Relaxed structures from a DFT study of these cases, among others:
- a top Hf atom (originally bonded to 6 F) carrying 4 acac (the surface has 4 F fewer) on HfF4(100)
- a top Hf atom (originally bonded to 6 F) carrying 3 acac (the surface has 3 F fewer) on HfF4(100)
- the reaction Hf(acac)3* + F* + Hacac(g) → Hf(acac)4* + HF(g) at a top Hf atom (originally bonded to 6 F) on HfF4(100)
- the reaction Hf(acac)4* → Hf vacancy + Hf(acac)4(g) at a top Hf atom (originally bonded to 6 F) on HfF4(100)
- the reaction Hf* + 4 F* → Hf vacancy + HfF4(g) at a top Hf atom (originally bonded to 6 F) on HfF4(100)
- the reaction Hf* + 4 F* + 4 Hacac(g) → Hf vacancy + Hf(acac)4(g) + 4 HF(g) at a top Hf atom (originally bonded to 6 F) on HfF4(100)
- the etch reaction HfF4(s) + 4 Hacac(g) → Hf(acac)4(g) + 4 HF(g) of bulk HfF4 (C2/c)
- the reaction Hf(acac)3* + F* + Sn(acac)2(g) → Hf(acac)4* + SnF(acac)(g) at a top Hf atom (originally bonded to 6 F) on HfF4(100)

They can include metastable forms and reference structures, such as a clean host or a free molecule. Learned potentials proposed many of the starting structures, and made any amorphous part.

A slab (C20F124H28Hf32O8), relaxed in r2SCAN+rVV10 with the first 54 atoms held:
212
Lattice="12.5099 0 0 -3.1301 12.1119 0 0 0 32.5" pbc="T T F"
F 6.862 3.337 6
F -0.847 4.198 6.009
F -0.958 9.393 6
F 3.844 10.254 6.009
F 12.185 1.041 6.611
F 3.534 3.062 6.595
F 4.365 7.097 6.611
F 8.224 9.118 6.595
F 9.27 5.714 6.898
F 1.45 11.769 6.898
F 7.005 0.626 7.086
F -0.815 6.682 7.086
F 9.272 3.13 7.294
F 1.452 9.186 7.294
Hf 7.364 2.529 7.61
Hf 10.753 4.718 7.566
Hf -0.456 8.585 7.61
Hf 2.933 10.774 7.566
F 1.586 2.205 8.095
F 6.276 8.261 8.095
F 4.196 5.037 8.199
F 8.885 11.093 8.199
F 5.468 2.561 8.308
F 10.158 8.617 8.308
F 11.482 2.902 8.389
F 3.661 8.958 8.389
Hf -0.117 1.059 8.47
Hf 3.429 3.119 8.461
Hf 4.573 7.115 8.47
Hf 8.118 9.175 8.461
F 7.421 4.031 8.985
F -0.319 5.206 9.028
F -0.399 10.087 8.985
F 4.371 11.262 9.028
F 1.973 4.347 9.243
F 6.662 10.404 9.243
F 10.512 0.708 9.254
F 3.602 1.217 9.28
F 8.157 1.512 9.276
F 6.129 6.044 9.302
F 2.691 6.764 9.254
F 8.292 7.274 9.28
F 0.337 7.568 9.277
F -1.691 12.1 9.302
F 9.638 5.04 9.384
F 1.818 11.096 9.384
F 0.243 1.979 10.409
F 4.248 3.604 10.396
Hf 7.881 5.522 10.368
Hf 1.084 5.927 10.354
F 4.932 8.034 10.41
F 8.938 9.661 10.396
Hf 0.06 11.578 10.368
Hf 5.774 11.983 10.354
F 7.151 0.367 11.387
F 8.683 3.874 11.383
F 6.285 4.588 11.403
F 2.764 5.387 11.441
F -0.664 6.373 11.402
F 0.861 9.95 11.436
F -1.519 10.663 11.412
F 7.455 11.45 11.432
F 4.664 0.361 11.506
F 2.295 0.954 11.487
F 9.431 1.507 11.53
F 0.608 4.207 11.487
F 9.338 6.45 11.519
F 6.967 6.966 11.516
F 1.63 7.547 11.539
F 5.28 10.263 11.458
F -0.002 0.392 12.315
Hf 0.916 2.268 12.327
Hf 4.393 4.417 12.319
F 4.676 6.436 12.343
Hf 5.608 8.316 12.347
F 7.481 9.124 12.34
Hf 9.083 10.487 12.313
F 2.786 3.098 12.409
F 5.185 2.546 12.712
F 9.886 8.643 12.721
F 11.446 2.573 12.762
F 3.603 8.608 12.764
F 10.397 4.747 13.002
Hf 5.986 0.698 13.105
Hf 9.418 2.897 13.096
Hf 10.635 6.777 13.109
F -0.254 8.114 13.099
Hf 1.598 8.945 13.108
F 2.552 10.802 13.069
F 7.549 2.103 13.209
F 8.112 4.376 13.758
F 4.59 11.845 13.799
F 4.036 0.546 13.95
F 5.657 4.719 13.901
F -0.232 5.782 13.947
F 5.63 9.637 13.945
F 0.238 10.3 13.934
F -2.118 10.853 13.91
F 9.801 1.004 14.01
F 1.638 1.227 13.967
F 0.935 3.589 14.023
F 6.32 7.216 14.013
F 7.887 10.895 13.991
F 3.152 4.894 14.08
F 8.845 6.649 14.088
F 1.908 7.039 14.096
F 10.022 3.247 15.049
Hf 1.373 5.282 15.049
F 2.195 9.303 15.036
Hf 6.15 11.345 15.046
F 6.09 1.171 15.1
Hf 7.138 5.633 15.112
F -1.613 7.534 15.073
Hf -0.618 11.789 15.085
F 7.026 3.545 15.774
F 4.427 10.594 16.014
F 0.753 0.093 16.058
F -0.244 4.381 16.107
F 8.422 0.795 16.165
F 6.798 9.738 16.199
F -1.129 9.978 16.152
F 1.05 11.302 16.225
F 2.895 1.401 16.251
F 8.827 5.158 16.305
F 5.655 5.583 16.305
F 0.652 6.739 16.329
F 7.54 7.279 16.345
F 7.58 12.075 16.347
F 2.305 4.234 16.544
Hf 6.915 1.928 16.948
F 4.968 2.625 16.953
Hf 10.433 4.037 16.988
Hf -1.005 8.089 16.987
F 3.546 8.389 16.957
Hf 2.653 10.067 16.961
F 11.357 2.206 17.072
F 9.495 8.506 17.21
F 10.869 6.114 17.298
F 0.856 8.985 17.301
F 6.262 0.024 17.428
F 8.776 2.878 17.475
Hf 12.196 0.39 17.821
Hf 3.129 2.71 17.915
Hf 7.405 8.662 17.884
F 1.178 2.049 17.984
F 5.873 7.266 18.223
F 8.298 10.596 18.17
F 4.188 4.571 18.334
H 1.565 5.405 18.637
F -1.888 11.665 18.595
F 3.849 1.204 18.824
F 6.753 2.183 18.832
O 5.894 9.715 18.848
H 9 0.125 18.93
F 10.79 4.032 18.852
F -1.054 8.154 18.887
O 2.609 10.067 18.972
O 3.345 7.143 19.23
H 0.208 6.312 19.367
F 11.375 0.935 19.464
C 1.247 6.01 19.481
O 7.189 5.691 19.565
H 9.706 6.215 19.552
C 2.148 7.197 19.624
F 8.202 8.306 19.57
H 4.287 11.876 19.624
Hf 5.065 5.93 19.653
O 2.616 3.329 19.823
H 0.221 11.059 19.822
C 5.365 11.806 19.795
C 1.802 9.662 19.917
C 5.716 10.361 19.933
C 1.576 8.346 20.228
C 8.022 5.203 20.413
H 1.314 5.388 20.375
H 2.118 0.857 20.482
C 9.355 5.861 20.517
C 0.979 10.735 20.545
O 5.467 4.061 20.57
H 8.746 0.274 20.68
H 0.61 1.69 20.759
H 0.683 8.162 20.812
H 1.599 11.608 20.752
O 5.682 7.45 20.906
H 5.866 1.517 20.996
C 2.317 2.913 20.991
H 10.094 5.204 20.968
C 1.638 1.595 21.124
H 9.228 6.757 21.133
C 6.456 3.52 21.169
C 7.711 4.117 21.233
O 3.654 5.589 21.214
C 5.821 9.809 21.219
H 0.48 10.392 21.449
C 5.897 8.475 21.627
C 6.177 2.194 21.795
H 8.494 3.662 21.821
H 5.857 10.533 22.022
C 2.583 3.678 22.135
H 1.613 1.247 22.155
C 3.246 4.91 22.203
H 7.047 1.785 22.305
H 5.34 2.284 22.492
H 2.267 3.251 23.077
H 6.965 7.399 23.11
C 6.211 8.187 23.068
C 3.505 5.51 23.556
H 3.167 6.548 23.558
H 5.315 7.805 23.562
H 6.565 9.066 23.601
H 4.586 5.522 23.725
H 3.024 4.962 24.363

A slab (C20F124H28Hf32O8), relaxed in r2SCAN+rVV10 with the first 54 atoms held:
212
Lattice="12.5099 0 0 -3.1301 12.1119 0 0 0 32.5" pbc="T T F"
F 6.862 3.337 6
F -0.847 4.198 6.009
F -0.958 9.393 6
F 3.844 10.254 6.009
F 12.185 1.041 6.611
F 3.534 3.062 6.595
F 4.365 7.097 6.611
F 8.224 9.118 6.595
F 9.27 5.714 6.898
F 1.45 11.769 6.898
F 7.005 0.626 7.086
F -0.815 6.682 7.086
F 9.272 3.13 7.294
F 1.452 9.186 7.294
Hf 7.364 2.529 7.61
Hf 10.753 4.718 7.566
Hf -0.456 8.585 7.61
Hf 2.933 10.774 7.566
F 1.586 2.205 8.095
F 6.276 8.261 8.095
F 4.196 5.037 8.199
F 8.885 11.093 8.199
F 5.468 2.561 8.308
F 10.158 8.617 8.308
F 11.482 2.902 8.389
F 3.661 8.958 8.389
Hf -0.117 1.059 8.47
Hf 3.429 3.119 8.461
Hf 4.573 7.115 8.47
Hf 8.118 9.175 8.461
F 7.421 4.031 8.985
F -0.319 5.206 9.028
F -0.399 10.087 8.985
F 4.371 11.262 9.028
F 1.973 4.347 9.243
F 6.662 10.404 9.243
F 10.512 0.708 9.254
F 3.602 1.217 9.28
F 8.157 1.512 9.276
F 6.129 6.044 9.302
F 2.691 6.764 9.254
F 8.292 7.274 9.28
F 0.337 7.568 9.277
F -1.691 12.1 9.302
F 9.638 5.04 9.384
F 1.818 11.096 9.384
F 0.243 1.979 10.409
F 4.248 3.604 10.396
Hf 7.881 5.522 10.368
Hf 1.084 5.927 10.354
F 4.932 8.034 10.41
F 8.938 9.661 10.396
Hf 0.06 11.578 10.368
Hf 5.774 11.983 10.354
F 7.142 0.332 11.386
F 8.641 3.886 11.438
F 0.616 4.195 11.449
F 6.277 4.611 11.408
F 2.777 5.405 11.418
F -0.658 6.327 11.411
F -1.531 10.641 11.402
F 7.474 11.468 11.424
F 4.684 0.389 11.48
F 2.288 0.907 11.532
F 9.403 1.502 11.544
F 9.331 6.439 11.535
F 6.974 6.994 11.493
F 1.649 7.589 11.495
F 0.856 10.006 11.508
F 5.293 10.269 11.462
Hf 0.907 2.285 12.349
Hf 4.372 4.425 12.323
Hf 5.612 8.318 12.327
F 7.469 9.16 12.342
Hf 9.091 10.483 12.301
F 0.016 0.384 12.367
F 2.782 3.07 12.354
F 4.682 6.456 12.366
F 11.41 2.55 12.723
F 3.614 8.646 12.725
F 9.837 8.631 12.716
F 5.163 2.553 12.759
F 10.371 4.735 12.993
F -0.27 8.132 12.964
Hf 5.973 0.695 13.079
Hf 9.417 2.905 13.123
Hf 10.655 6.776 13.122
Hf 1.616 8.898 13.133
F 7.544 2.072 13.182
F 2.5 10.805 13.158
F 4.569 11.804 13.797
F 3.974 0.491 13.894
F 0.864 3.622 13.939
F 5.677 4.749 13.893
F -2.065 10.812 13.922
F 9.786 1.013 14.041
F 8.105 4.261 13.964
F 3.143 4.87 13.975
F 1.833 7.045 14.015
F 6.395 7.261 13.98
F 5.639 9.625 13.958
F 7.902 10.944 14.002
F 1.61 1.236 14.054
F -0.325 5.815 14.076
F 8.887 6.573 14.159
F 0.29 10.112 14.16
F -1.642 7.804 14.974
Hf 6.129 11.33 15.011
F 6.072 1.19 15.061
F 10.13 3.273 15.087
Hf 7.062 5.688 15.148
F 2.484 9.202 15.104
Hf -0.614 11.765 15.069
Hf 1.447 5.281 15.165
F 6.72 3.67 15.994
F 8.342 0.762 16.087
F 4.509 10.446 16.084
F 1.233 11.323 16.086
F -2.454 12.103 16.114
F 2.144 3.564 16.159
F 5.528 5.901 16.218
F 0.397 6.78 16.227
F 6.969 9.82 16.161
F -0.24 4.398 16.277
F 10.59 0.079 16.43
F 2.847 1.102 16.44
F 8.684 5.157 16.384
F 2.716 6.008 16.37
F 7.539 7.331 16.424
F -1.025 10.137 16.372
Hf 6.904 1.928 16.939
Hf -0.952 8.124 16.901
Hf 10.365 4.186 16.988
Hf 2.636 10.134 16.955
F 4.901 2.093 17.076
F 9.549 8.584 17.054
F 0.996 8.883 17.112
F 10.715 6.221 17.218
F 11.303 2.312 17.321
F 8.772 2.857 17.344
F 3.276 12.05 17.457
Hf 12.088 0.523 17.724
Hf 3.099 2.826 17.838
Hf 7.619 8.788 17.855
F 3.676 8.723 17.967
F 4.309 4.259 18.081
F 8.767 10.643 18.096
F 1.204 1.589 18.166
F 5.943 7.705 18.391
H 9.14 0.612 18.602
H -0.452 11.711 18.747
F 6.835 2.133 18.831
F -0.953 8.24 18.807
O 6.288 10.177 18.785
O 1.799 10.547 18.778
O 1.88 4.125 18.94
F 10.506 4.206 18.886
F 8.475 8.149 19.428
F 3.556 1.88 19.46
H 7.813 0.13 19.636
C 8.903 0.221 19.593
F 11.667 0.633 19.588
O 2.519 7.005 19.645
C -0.221 11.298 19.728
H -0.745 10.339 19.816
C 1.241 11.012 19.813
C 6.338 10.975 19.793
Hf 4.398 7.856 19.853
C 1.196 4.273 19.997
H -0.293 2.787 20.228
O 5.09 5.953 20.194
H 5.324 3.238 20.316
H 6.836 4.1 20.347
C 1.464 6.769 20.344
H 9.221 0.931 20.351
H 0.756 8.742 20.362
O 3.743 9.751 20.427
C 0.872 5.528 20.534
H -0.559 11.975 20.507
H 1.338 2.228 20.589
C 0.654 3.068 20.695
C 5.941 3.895 20.933
O 6.139 8.345 20.944
C 6.837 10.585 21.038
C 1.942 11.14 21.023
C 0.865 7.93 21.072
C 5.206 5.158 21.183
H 0.073 5.513 21.264
C 3.153 10.506 21.282
H -0.11 7.695 21.49
C 6.815 9.268 21.498
H 0.461 3.275 21.747
H 7.181 11.361 21.707
H 1.461 11.673 21.829
H 6.196 3.378 21.856
O 3.8 7.564 21.907
H 1.549 8.261 21.855
C 4.654 5.429 22.441
H 8.342 8.181 22.436
H 4.708 11.285 22.485
C 3.806 10.681 22.616
C 3.952 6.595 22.724
C 7.555 8.878 22.737
H 4.126 9.706 22.988
H 4.757 4.684 23.216
H 8.007 9.729 23.241
H 3.149 11.17 23.332
H 6.89 8.338 23.416
H 2.223 6.852 23.926
C 3.305 6.782 24.064
H 3.632 7.726 24.504
H 3.524 5.965 24.748

A slab (C20F124H28Hf32O8), relaxed in r2SCAN+rVV10 with the first 54 atoms held:
212
Lattice="12.5099 0 0 -3.1301 12.1119 0 0 0 32.5" pbc="T T F"
F 6.862 3.337 6
F -0.847 4.198 6.009
F -0.958 9.393 6
F 3.844 10.254 6.009
F 12.185 1.041 6.611
F 3.534 3.062 6.595
F 4.365 7.097 6.611
F 8.224 9.118 6.595
F 9.27 5.714 6.898
F 1.45 11.769 6.898
F 7.005 0.626 7.086
F -0.815 6.682 7.086
F 9.272 3.13 7.294
F 1.452 9.186 7.294
Hf 7.364 2.529 7.61
Hf 10.753 4.718 7.566
Hf -0.456 8.585 7.61
Hf 2.933 10.774 7.566
F 1.586 2.205 8.095
F 6.276 8.261 8.095
F 4.196 5.037 8.199
F 8.885 11.093 8.199
F 5.468 2.561 8.308
F 10.158 8.617 8.308
F 11.482 2.902 8.389
F 3.661 8.958 8.389
Hf -0.117 1.059 8.47
Hf 3.429 3.119 8.461
Hf 4.573 7.115 8.47
Hf 8.118 9.175 8.461
F 7.421 4.031 8.985
F -0.319 5.206 9.028
F -0.399 10.087 8.985
F 4.371 11.262 9.028
F 1.973 4.347 9.243
F 6.662 10.404 9.243
F 10.512 0.708 9.254
F 3.602 1.217 9.28
F 8.157 1.512 9.276
F 6.129 6.044 9.302
F 2.691 6.764 9.254
F 8.292 7.274 9.28
F 0.337 7.568 9.277
F -1.691 12.1 9.302
F 9.638 5.04 9.384
F 1.818 11.096 9.384
F 0.243 1.979 10.409
F 4.248 3.604 10.396
Hf 7.881 5.522 10.368
Hf 1.084 5.927 10.354
F 4.932 8.034 10.41
F 8.938 9.661 10.396
Hf 0.06 11.578 10.368
Hf 5.774 11.983 10.354
F 7.148 0.289 11.42
F 6.279 4.581 11.365
F 2.766 5.394 11.435
F -0.66 6.403 11.408
F 0.866 9.917 11.381
F -1.519 10.663 11.441
F 7.492 11.469 11.385
F 2.283 0.937 11.511
F 9.457 1.516 11.513
F 8.662 3.93 11.476
F 0.6 4.206 11.485
F 9.36 6.47 11.484
F 6.97 6.96 11.513
F 1.613 7.55 11.537
F 5.319 10.263 11.457
F 4.627 0.351 11.567
Hf 0.923 2.274 12.337
Hf 4.41 4.42 12.304
Hf 5.611 8.312 12.348
F 7.483 9.121 12.333
Hf 9.061 10.484 12.305
F 0.019 0.396 12.36
F 2.782 3.092 12.361
F 4.68 6.439 12.353
F 5.142 2.54 12.712
F 3.596 8.638 12.722
F 11.457 2.57 12.757
F 9.885 8.649 12.764
F 7.54 2.083 13.016
F 10.357 4.744 13.05
Hf 5.987 0.728 13.145
Hf 9.433 2.863 13.133
Hf 10.62 6.759 13.112
Hf 1.6 8.963 13.075
F 2.535 10.817 13.056
F -0.246 8.128 13.204
F 0.191 10.407 13.745
F 5.777 4.694 13.83
F -0.179 5.775 13.85
F 5.58 9.664 13.924
F 7.804 10.964 13.899
F 9.672 1 14.04
F 1.002 3.592 14.021
F 3.221 4.87 14.02
F 8.731 6.553 13.969
F 2.01 7.077 14.033
F 6.333 7.272 13.996
F -2.23 10.854 13.99
F 4.457 11.852 14
F 1.668 1.21 14.05
F 8.151 4.116 14.094
F 4.11 0.58 14.157
F 10.297 3.182 15.038
Hf 1.448 5.352 14.98
F 2.079 9.382 15.046
Hf -0.656 11.695 15.034
F 6.194 1.554 15.063
F -1.716 7.33 15.083
Hf 6.13 11.278 15.107
Hf 7.105 5.659 15.158
F -1.072 9.804 15.936
F 5.425 5.887 16.025
F 7.053 9.693 16.038
F -0.068 4.447 16.117
F 4.495 10.42 16.131
F 6.883 3.848 16.241
F 8.996 5.199 16.23
F 0.642 6.887 16.157
F 7.67 12.101 16.228
F 8.431 0.686 16.279
F 1.058 0.058 16.403
F 7.525 7.197 16.446
F 0.839 11.388 16.352
F 2.556 4.939 16.566
F 2.525 2.325 16.754
Hf 10.556 4.083 16.917
Hf 6.991 1.962 17.017
Hf -0.955 8.026 16.97
Hf 2.614 10.058 17.014
F 11.676 2.274 17.112
F 9.558 8.419 17.088
F 6.166 0.06 17.19
F 3.391 8.336 17.153
F 8.919 2.859 17.307
F 5.059 2.591 17.377
F -1.498 6.074 17.362
F 0.829 9.048 17.39
Hf 12.013 0.414 17.877
Hf 7.556 8.701 17.889
Hf 3.296 3.524 18.096
F 8.795 10.539 18.094
F 6.312 10.07 18.428
F 4.443 5.131 18.453
F 6.079 7.415 18.551
F 10.782 4.001 18.8
F 7.106 1.868 18.908
F -1.042 8.175 18.857
F 1 0.79 18.99
O 2.68 10.274 18.969
O 1.675 4.18 19.056
F 10.66 0.718 19.172
H 4.749 0.474 19.265
F 8.409 8.271 19.535
F 3.6 2.409 19.611
O 2.822 6.692 19.658
H 8.677 3.388 19.8
O 6.563 5.194 19.842
H 0.911 8.696 19.983
C 2.926 11.071 19.975
Hf 4.887 6.569 20.14
C 5.046 0.019 20.206
H -0.408 2.871 20.184
C 1.044 4.428 20.159
O 4.683 8.741 20.22
H 9.047 5.021 20.343
C 1.758 6.811 20.346
C 8.509 4.109 20.601
H 1.016 11.671 20.629
C 7.053 4.404 20.709
C 0.956 5.703 20.688
C 4.971 9.852 20.721
C 0.383 3.27 20.819
C 1.355 8.163 20.827
C 4.043 10.932 20.757
H 5.404 0.797 20.877
H 1.125 2.477 20.938
H 6.677 11.073 21.044
O 4.266 4.796 21.114
H 7.017 9.326 21.102
H 2.23 8.719 21.153
C 6.303 10.1 21.366
H 4.272 11.752 21.425
H 8.907 3.678 21.52
H 0.219 5.855 21.465
O 6.404 6.977 21.542
H 0.604 8.103 21.612
C 6.296 3.785 21.719
H -0.037 3.545 21.784
C 4.918 3.931 21.799
H 3.496 2.396 22.031
O 3.833 7.083 22.036
H 6.786 3.072 22.366
H 6.183 10.131 22.454
H 8.516 7.988 22.579
C 4.089 3.049 22.677
C 6.562 7.19 22.788
H 8.459 6.319 23.107
C 4.173 7.272 23.236
C 7.985 7.296 23.236
H 4.698 2.439 23.342
H 3.392 3.658 23.256
C 5.503 7.313 23.68
H 2.505 8.387 23.936
H 2.34 6.649 24.112
C 3.046 7.477 24.207
H 8.075 7.608 24.274
H 5.708 7.479 24.727
H 3.389 7.555 25.236

A slab (C20F124H28Hf32O8), relaxed in r2SCAN+rVV10 with the first 54 atoms held:
212
Lattice="12.5099 0 0 -3.1301 12.1119 0 0 0 32.5" pbc="T T F"
F 6.862 3.337 6
F -0.847 4.198 6.009
F -0.958 9.393 6
F 3.844 10.254 6.009
F 12.185 1.041 6.611
F 3.534 3.062 6.595
F 4.365 7.097 6.611
F 8.224 9.118 6.595
F 9.27 5.714 6.898
F 1.45 11.769 6.898
F 7.005 0.626 7.086
F -0.815 6.682 7.086
F 9.272 3.13 7.294
F 1.452 9.186 7.294
Hf 7.364 2.529 7.61
Hf 10.753 4.718 7.566
Hf -0.456 8.585 7.61
Hf 2.933 10.774 7.566
F 1.586 2.205 8.095
F 6.276 8.261 8.095
F 4.196 5.037 8.199
F 8.885 11.093 8.199
F 5.468 2.561 8.308
F 10.158 8.617 8.308
F 11.482 2.902 8.389
F 3.661 8.958 8.389
Hf -0.117 1.059 8.47
Hf 3.429 3.119 8.461
Hf 4.573 7.115 8.47
Hf 8.118 9.175 8.461
F 7.421 4.031 8.985
F -0.319 5.206 9.028
F -0.399 10.087 8.985
F 4.371 11.262 9.028
F 1.973 4.347 9.243
F 6.662 10.404 9.243
F 10.512 0.708 9.254
F 3.602 1.217 9.28
F 8.157 1.512 9.276
F 6.129 6.044 9.302
F 2.691 6.764 9.254
F 8.292 7.274 9.28
F 0.337 7.568 9.277
F -1.691 12.1 9.302
F 9.638 5.04 9.384
F 1.818 11.096 9.384
F 0.243 1.979 10.409
F 4.248 3.604 10.396
Hf 7.881 5.522 10.368
Hf 1.084 5.927 10.354
F 4.932 8.034 10.41
F 8.938 9.661 10.396
Hf 0.06 11.578 10.368
Hf 5.774 11.983 10.354
F 7.146 0.333 11.405
F 8.651 3.876 11.425
F 6.28 4.609 11.403
F 2.787 5.408 11.406
F -0.673 6.323 11.393
F -1.527 10.637 11.403
F 7.484 11.467 11.397
F 4.682 0.387 11.492
F 2.292 0.908 11.528
F 0.617 4.199 11.452
F 6.971 6.999 11.492
F 1.65 7.577 11.507
F 0.866 10.012 11.51
F 5.295 10.269 11.459
F 9.398 1.487 11.566
F 9.316 6.433 11.554
F 0.024 0.384 12.35
Hf 0.906 2.281 12.35
F 2.778 3.07 12.343
Hf 4.37 4.423 12.313
Hf 5.608 8.323 12.328
Hf 9.091 10.486 12.301
F 4.688 6.458 12.382
F 7.463 9.168 12.361
F 11.402 2.539 12.735
F 3.606 8.645 12.72
F 9.826 8.629 12.73
F 5.15 2.548 12.768
F -0.272 8.156 12.906
F 10.38 4.738 13.002
Hf 5.966 0.695 13.097
Hf 9.409 2.908 13.122
Hf 10.671 6.78 13.112
Hf 1.615 8.907 13.145
F 7.531 2.083 13.209
F 2.502 10.804 13.165
F 4.552 11.807 13.832
F 3.976 0.467 13.926
F 0.863 3.609 13.934
F 8.094 4.313 13.904
F 5.679 4.738 13.875
F -2.066 10.812 13.927
F 7.875 11.03 13.939
F 1.615 1.229 14.048
F 3.134 4.873 13.952
F -0.28 5.827 14.036
F 6.421 7.269 13.993
F 5.595 9.631 13.952
F 9.75 1.037 14.1
F 1.834 7.086 14.051
F 8.926 6.603 14.222
F 0.301 10.1 14.201
F -1.527 7.799 14.936
Hf 6.12 11.321 15.027
F 6.049 1.172 15.089
F 10.07 3.297 15.081
Hf 7.053 5.672 15.125
Hf -0.625 11.768 15.101
Hf 1.455 5.266 15.161
F 2.511 9.246 15.16
F 6.745 3.636 15.948
F 7.148 9.745 15.916
F 0.636 0.007 16.104
F 8.302 0.727 16.144
F 2.098 3.551 16.163
F -0.282 4.406 16.23
F 5.485 5.831 16.157
F 4.568 10.417 16.183
F 1.215 11.301 16.193
F 2.759 5.981 16.326
F 0.453 6.749 16.272
F 8.662 5.174 16.383
F -1.037 10.134 16.363
F 2.807 1.116 16.458
F 7.403 12.096 16.517
F 7.376 7.271 16.595
F 9.598 8.56 16.815
Hf -0.894 8.109 16.868
Hf 6.864 1.923 16.966
Hf 10.342 4.185 16.981
Hf 2.67 10.114 17.035
F 4.856 2.152 17.077
F 11.294 2.304 17.224
F 10.717 6.226 17.201
F 0.984 8.909 17.15
F 8.743 2.855 17.359
F 3.204 12.044 17.543
Hf 12.052 0.537 17.739
Hf 7.804 8.876 17.703
Hf 3.05 2.89 17.886
F 3.622 8.631 18.012
F 4.231 4.346 18.052
H 6.585 5.209 18.092
F 8.947 10.618 18.09
F 1.156 1.575 18.232
H 0.065 11.827 18.222
F 6.339 9.909 18.34
F 6.726 2.236 18.834
F -1.124 8.311 18.751
O 1.768 4.19 18.902
F 10.505 4.182 18.871
H -0.731 10.476 19.039
H 8.649 0.311 19.126
O 1.977 10.251 19.054
C 6.83 5.282 19.15
C -0.115 11.369 19.191
H 7.642 6.001 19.271
O 5.103 6.874 19.387
F 8.259 8.073 19.369
F 11.37 0.593 19.515
F 3.515 2.003 19.526
H 7.142 4.315 19.53
O 1.891 7.303 19.632
C 1.156 10.893 19.799
H -0.639 12.062 19.84
C 1.034 4.303 19.943
C 5.626 5.794 19.853
O 4.457 10.187 19.986
C 8.391 0.264 20.187
H -0.253 2.625 20.202
Hf 3.739 8.226 20.166
H 7.379 0.658 20.279
C 0.921 6.843 20.329
C 0.536 5.504 20.45
H 1.431 2.321 20.641
C 5.274 10.951 20.607
H 9.092 0.879 20.745
C 0.63 3.057 20.677
H 0.204 8.801 20.835
C 5.122 5.103 20.953
H 5.574 4.15 21.19
H -0.237 5.356 21.194
C 0.166 7.789 21.22
C 1.359 11.091 21.171
H -0.873 7.48 21.32
O 5.403 8.277 21.534
O 3.432 6.638 21.551
C 6.145 10.505 21.595
H 0.732 11.844 21.629
H 0.37 3.276 21.711
C 4.04 5.531 21.717
O 2.733 9.241 21.713
C 6.212 9.159 21.958
C 2.153 10.327 22.029
H 6.85 11.206 22.017
H 0.637 7.776 22.207
H 7.981 8.057 22.253
H 3.949 3.676 22.82
H 2.438 4.628 22.777
C 3.527 4.679 22.839
C 7.301 8.663 22.858
H 7.861 9.474 23.317
C 2.265 10.718 23.472
H 6.879 8.011 23.624
H 3.323 10.857 23.708
H 1.719 11.628 23.705
H 3.774 5.156 23.791
H 1.907 9.898 24.098
